Relaxed surfaces of LiCa2Pd3 (R-3m)

Miller indices refer to the conventional cell with roughly a = 5.6 Å, c = 12.5 Å. A slab's termination, or an adsorbate's site, needn't be the most stable one. Unless it was free, the lattice is the bulk crystal's, which may come from another functional.

A (01-12) slab (8 Ca, 4 Li and 12 Pd atoms), relaxed in RPBE:
24
Lattice="5.367 0 0 0 11.4169 0 0 0 22.8235" pbc="T T F"
Li 5.13 0 7.421
Pd 2.465 0 7.792
Ca 1.596 2.777 8.389
Ca 1.596 8.639 8.389
Pd 4.246 1.446 9.483
Pd 4.246 9.971 9.483
Pd 4.243 4.318 9.551
Pd 4.243 7.099 9.551
Ca 1.637 5.708 10.437
Ca 1.603 0 10.463
Pd 0.352 2.853 11.412
Li 3.036 2.882 11.412
Li 3.036 8.535 11.412
Pd 0.352 8.564 11.412
Ca 4.469 0 12.36
Ca 4.435 5.708 12.387
Pd 1.826 1.446 13.34
Pd 1.829 4.318 13.272
Pd 1.829 7.099 13.272
Pd 1.826 9.971 13.34
Ca 4.475 2.777 14.434
Ca 4.475 8.639 14.434
Pd 3.606 0 15.032
Li 0.942 0 15.402

A (01-12) slab with H added as an adsorbate (8 Ca, 1 H, 4 Li and 12 Pd atoms), relaxed in RPBE with the first 14 atoms held:
25
Lattice="5.367 0 0 0 11.4169 0 0 0 22.8235" pbc="T T F"
Li 5.13 0 6.171
Pd 2.465 0 6.542
Ca 1.596 2.777 7.139
Ca 1.596 8.639 7.139
Pd 4.246 1.446 8.233
Pd 4.246 9.971 8.233
Pd 4.243 4.318 8.301
Pd 4.243 7.099 8.301
Ca 1.603 0 9.213
Ca 1.637 5.708 9.187
Pd 0.352 2.853 10.162
Li 3.036 2.882 10.162
Li 3.036 8.535 10.162
Pd 0.352 8.564 10.162
Ca 4.438 5.702 11.145
Ca 4.486 11.391 11.105
Pd 1.836 1.406 12.024
Pd 1.824 4.299 12.028
Pd 1.818 7.088 12.026
Pd 1.874 9.949 12.122
Ca 4.492 2.752 13.204
Ca 4.469 8.608 13.194
Pd 3.593 0.014 13.784
Li 0.912 0.027 14.149
H 4.684 0.872 14.788

A (01-12) slab with H added as an adsorbate (8 Ca, 1 H, 4 Li and 12 Pd atoms), relaxed in RPBE with the first 14 atoms held:
25
Lattice="5.367 0 0 0 11.4169 0 0 0 22.8235" pbc="T T F"
Li 5.13 0 6.171
Pd 2.465 0 6.542
Ca 1.596 2.777 7.139
Ca 1.596 8.639 7.139
Pd 4.246 1.446 8.233
Pd 4.246 9.971 8.233
Pd 4.243 4.318 8.301
Pd 4.243 7.099 8.301
Ca 1.603 0 9.213
Ca 1.637 5.708 9.187
Pd 0.352 2.853 10.162
Li 3.036 2.882 10.162
Li 3.036 8.535 10.162
Pd 0.352 8.564 10.162
Ca 4.471 0 11.108
Ca 4.443 5.707 11.15
Pd 1.819 1.446 12.078
Pd 1.82 4.295 12.052
Pd 1.819 7.116 12.052
Pd 1.82 9.968 12.079
H 2.576 5.709 12.858
Ca 4.466 2.765 13.186
Ca 4.461 8.651 13.185
Pd 3.597 0.002 13.774
Li 0.942 -0.001 14.148
